Relaxed structures from a DFT study of interstitial F in amorphous In-Ga oxide (In:Ga = 3:1)

They can include metastable forms and reference structures, such as a clean host or a free molecule. Learned potentials proposed many of the starting structures, and made any amorphous part.

A periodic cell (FGa18In54O108, charge -1), relaxed in r2SCAN:
181
Lattice="13.2629 0 0 0 13.2629 0 0 0 13.2629" pbc="T T T"
O 1.478 1.379 0.204
O 4.318 10.105 0.156
O 9.039 1.115 0.341
O 5.085 7.514 0.403
Ga 7.267 1.496 0.547
O 10.616 8.756 0.497
O 4.044 12.745 0.813
O 0.663 4.178 0.931
O 7.693 9.063 0.991
O 12.307 11.711 1.007
In 7.353 4.784 1.123
O 9.446 11.343 1.103
In 12.005 5.073 1.195
O 1.012 9.268 1.151
In 2.568 10.81 1.165
In 10.318 2.278 1.453
In 4.001 6.091 1.456
In 9.115 7.551 1.503
O 2 6.688 1.63
In 5.589 9.203 1.611
O 6.336 11.404 1.643
O 2.913 2.92 1.742
O 5.467 4.699 1.875
In 11.154 10.181 1.966
O 6.51 1.378 2.236
O 10.576 6.198 2.155
O 8.641 3.524 2.252
O 1.501 12.251 2.311
In 1.699 1.278 2.381
O 11.636 3.434 2.395
In 8.098 10.684 2.627
In 5.233 12.94 2.607
In 1.431 4.645 2.802
O 7.85 6.314 2.771
In 0.573 7.875 2.761
In 4.626 3.084 2.876
Ga 12.985 12.26 2.997
O 13.024 0.836 3.088
O 4.612 7.632 3.08
O 9.592 9.176 3.084
O 3.538 10.34 3.057
O 3.479 0.61 3.422
O 9.974 1.367 3.35
O 11.252 11.764 3.418
O 13.197 5.986 3.469
O 12.42 9.236 3.506
O 3.368 4.838 3.601
In 9.568 5.116 3.594
O 6.616 9.357 3.583
In 7.893 2.184 3.873
In 6.512 7.204 4.042
O 0.979 3.034 4.052
Ga 3.517 8.742 4.124
In 2.657 12.001 4.13
O 8.418 12.07 4.142
Ga 10.016 12.934 4.114
In 12.109 2.366 4.217
O 1.71 8.545 4.378
O 5.753 2.57 4.501
O 5.598 12.072 4.486
O 0.54 11.602 4.715
In 10.726 8.847 4.815
O 11.05 4.157 4.88
O 8.347 3.983 4.985
Ga 5.941 10.332 5.028
O 5.779 5.459 5.078
O 10.082 6.789 5.054
Ga 0.29 9.759 5.25
Ga 3.945 5.325 5.259
In 12.221 5.855 5.459
O 8.28 1.157 5.643
O 4.46 9.383 5.589
O 10.924 0.178 5.657
O 3.5 6.991 5.858
O 12.732 7.844 5.868
O 6.987 7.705 6.005
In 7.078 12.751 5.968
O 2.725 1.49 6.068
In 1.429 3.152 6.125
Ga 6.98 4.563 6.117
O 11.907 10.3 6.096
O 2.99 11.872 6.1
In 4.754 2.036 6.249
O 12.646 2.437 6.297
O 3.601 3.99 6.494
O 0.912 5.264 6.513
In 1.502 7.411 6.509
O 9.5 9.258 6.496
O 6.935 10.68 6.52
In 9.925 4.008 6.652
In 12.333 12.278 6.717
In 8.881 7.203 6.789
O 1.409 9.501 6.812
Ga 9.666 0.665 7.033
In 5.162 7.793 7.026
Ga 2.429 0.049 7.075
O 5.479 0.315 7.051
O 6.276 3.309 7.295
O 8.264 5.223 7.305
O 11.232 5.463 7.347
O 8.636 12.45 7.457
In 3.092 10.413 7.576
Ga 8.527 10.527 7.562
O 0.656 0.108 7.69
O 9.44 2.395 7.845
In 11.438 9.382 7.989
O 11.181 0.264 8.237
O 5.444 6.108 8.193
In 12.586 1.91 8.298
O 1.186 3.08 8.315
O 4.693 9.358 8.323
In 4.591 4.185 8.432
Ga 1.249 5.084 8.485
O 1.935 6.881 8.486
O 10.074 7.616 8.504
O 12.553 11.159 8.642
O 3.076 12.436 8.6
O 4.084 2.074 8.819
O 7.546 9.085 8.831
In 7.697 3.014 8.937
Ga 11.59 6.383 8.93
O 9.873 10.505 8.922
O 12.59 7.988 9.022
In 4.977 0.098 9.083
O 6.429 11.817 9.327
O 12.941 5.107 9.403
Ga 6.057 10.021 9.441
In 0.984 12.171 9.52
O 1.97 10.217 9.58
O 2.874 4.598 9.661
Ga 8.788 8.068 9.792
O 6.712 1.344 9.871
In 10.954 12.045 9.883
In 2.411 2.513 10.024
O 8.306 6.267 10.033
In 1.205 8.213 9.958
O 6.064 4.042 10.071
In 6.295 6.16 10.107
O 12.132 2.192 10.301
O 1.701 0.646 10.632
O 8.929 3.422 10.612
In 7.644 12.901 10.722
O 11.111 6.222 10.793
O 9.649 0.165 10.962
O 4.487 6.584 10.973
O 5.141 9.707 10.995
O 12.783 12.546 11.06
In 3.246 10.543 11.234
O 4.321 12.433 11.185
Ga 2.998 5.589 11.253
O 1.322 6.384 11.293
O 9.531 8.559 11.339
In 10.353 2.17 11.379
F 6.693 7.824 11.415
In 5.723 2.472 11.484
In 12.872 4.923 11.485
O 1.069 3.337 11.619
In 9.392 5.247 11.553
O 13.227 8.999 11.683
O 2.785 8.518 11.763
In 0.044 1.304 11.868
O 3.696 2.278 11.86
O 10.794 11.044 11.898
O 7.477 11.242 11.946
In 11.428 7.972 11.983
Ga 4.738 8.148 11.97
In 3.011 0.302 12.429
O 6.436 0.539 12.463
In 13.026 10.941 12.47
O 1.844 11.525 12.513
O 11.047 4.068 12.563
In 8.933 9.993 12.706
O 3.231 4.892 12.944
In 5.648 11.769 12.878
O 11.517 1.266 13.016
O 6.917 3.162 13.061
O 12.638 6.561 13.106
In 1.289 7.657 13.05
In 10.446 12.715 13.156
Ga 2.128 3.357 13.258
O 8.533 6.017 13.255

A periodic cell (FGa18In54O108, charge -1), relaxed in HSE06:
181
Lattice="13.2629 0 0 0 13.2629 0 0 0 13.2629" pbc="T T T"
Ga 2.087 3.365 0.039
O 1.485 1.375 0.194
O 4.296 10.149 0.158
O 9.059 1.105 0.341
O 5.053 7.556 0.387
O 10.612 8.756 0.487
Ga 7.287 1.475 0.555
O 4.04 12.8 0.822
O 12.26 11.695 0.904
O 0.659 4.193 0.98
O 7.703 9.053 0.971
In 7.37 4.768 1.125
O 9.441 11.338 1.073
In 11.977 5.041 1.157
O 1.012 9.234 1.159
In 2.53 10.785 1.166
In 3.996 6.126 1.429
In 10.303 2.242 1.487
In 9.125 7.548 1.488
O 2 6.689 1.635
In 5.602 9.223 1.577
O 6.324 11.394 1.638
O 2.905 2.877 1.778
O 5.466 4.738 1.841
In 11.176 10.201 1.938
O 10.558 6.158 2.125
In 1.767 1.167 2.326
O 6.581 1.314 2.25
O 8.643 3.517 2.259
O 1.455 12.182 2.344
O 11.642 3.405 2.369
In 8.107 10.68 2.593
In 5.24 12.943 2.614
In 1.415 4.683 2.834
O 7.862 6.319 2.77
In 0.581 7.895 2.785
In 4.601 3.188 2.888
O 3.535 10.332 3.036
O 4.622 7.628 3.062
O 9.617 9.195 3.05
O 13.141 0.856 3.199
Ga 13.019 12.283 3.167
O 3.456 0.505 3.443
O 9.989 1.36 3.37
O 11.275 11.803 3.373
O 13.203 6.031 3.494
O 6.632 9.345 3.547
O 12.417 9.254 3.513
O 3.361 4.865 3.611
In 9.568 5.128 3.599
In 7.889 2.179 3.867
In 6.506 7.203 4.021
O 0.941 3.171 4.147
Ga 3.535 8.741 4.101
O 8.445 12.019 4.127
Ga 10.009 12.927 4.121
In 12.166 2.434 4.215
In 2.671 11.932 4.152
O 1.734 8.568 4.374
O 5.713 2.554 4.46
O 5.625 12.056 4.472
In 10.713 8.893 4.793
O 0.557 11.579 4.796
O 11.055 4.192 4.875
O 8.349 3.975 4.973
O 10.121 6.829 5.04
Ga 5.974 10.315 5.001
O 5.787 5.45 5.062
Ga 3.956 5.328 5.275
Ga 0.3 9.711 5.299
In 12.235 5.886 5.463
O 4.505 9.353 5.544
O 8.277 1.117 5.598
O 10.904 0.102 5.683
O 3.51 6.98 5.89
O 12.811 7.844 5.873
O 6.987 7.688 5.983
In 7.064 12.743 5.963
O 2.721 1.513 6.097
Ga 6.998 4.581 6.113
O 11.913 10.276 6.12
O 3.01 11.863 6.118
In 4.75 2.056 6.236
In 1.414 3.164 6.176
O 12.618 2.441 6.32
O 3.622 3.992 6.503
O 9.492 9.272 6.471
O 6.947 10.68 6.5
In 9.939 4.027 6.647
O 0.925 5.272 6.568
In 1.537 7.4 6.555
In 8.897 7.231 6.753
O 1.454 9.483 6.834
In 12.32 12.256 6.752
O 5.488 0.35 7.038
Ga 9.653 0.655 7.026
In 5.178 7.799 7.015
Ga 2.422 0.048 7.062
O 6.293 3.329 7.291
O 8.295 5.265 7.254
O 11.243 5.48 7.338
Ga 8.527 10.537 7.549
O 8.602 12.465 7.464
In 3.088 10.431 7.619
O 0.652 0.096 7.686
O 9.405 2.404 7.797
In 11.432 9.392 8.01
O 11.169 0.272 8.241
O 5.433 6.117 8.201
In 12.586 1.892 8.303
O 1.171 3.073 8.347
O 4.71 9.378 8.281
In 4.6 4.182 8.436
Ga 1.244 5.091 8.516
O 1.928 6.891 8.535
O 10.062 7.633 8.488
O 3.074 12.458 8.6
O 12.552 11.168 8.65
O 4.086 2.084 8.822
O 7.551 9.115 8.843
In 7.692 2.977 8.939
Ga 11.585 6.399 8.925
O 9.885 10.534 8.885
O 12.585 8.001 9.021
In 4.978 0.117 9.059
O 6.397 11.831 9.343
O 12.928 5.122 9.413
Ga 6.045 10.031 9.439
In 0.985 12.183 9.52
O 1.965 10.236 9.612
O 2.874 4.588 9.664
Ga 8.778 8.064 9.785
O 6.704 1.337 9.882
In 10.937 12.065 9.874
In 2.421 2.511 10.034
O 8.29 6.27 10.034
In 1.192 8.223 9.979
O 6.077 4.029 10.066
In 6.287 6.142 10.102
O 12.128 2.177 10.294
O 1.694 0.654 10.639
O 8.942 3.414 10.599
In 7.628 12.891 10.735
O 11.088 6.239 10.78
O 9.621 0.182 10.933
O 4.487 6.533 10.999
O 5.095 9.67 10.958
O 12.781 12.551 11.038
O 4.307 12.415 11.204
Ga 2.982 5.561 11.269
O 1.319 6.372 11.311
O 9.526 8.572 11.325
In 3.236 10.538 11.275
In 10.356 2.16 11.371
F 6.668 7.809 11.394
In 5.738 2.469 11.493
In 12.864 4.929 11.474
In 9.389 5.241 11.531
O 1.061 3.34 11.643
O 13.203 8.988 11.686
O 3.722 2.258 11.828
O 2.761 8.505 11.771
O 10.752 11.066 11.842
In 0.041 1.307 11.859
Ga 4.713 8.125 11.936
O 7.437 11.232 11.946
In 11.408 7.963 11.986
In 3.02 0.309 12.413
In 13.007 10.941 12.413
O 6.45 0.537 12.464
O 11.066 4.081 12.525
O 1.824 11.517 12.528
In 8.922 10.004 12.685
In 5.628 11.8 12.893
O 11.517 1.266 12.995
O 3.212 4.87 12.963
O 6.911 3.141 13.084
O 12.622 6.543 13.092
In 1.265 7.638 13.06
In 10.476 12.701 13.149
O 8.538 5.988 13.244
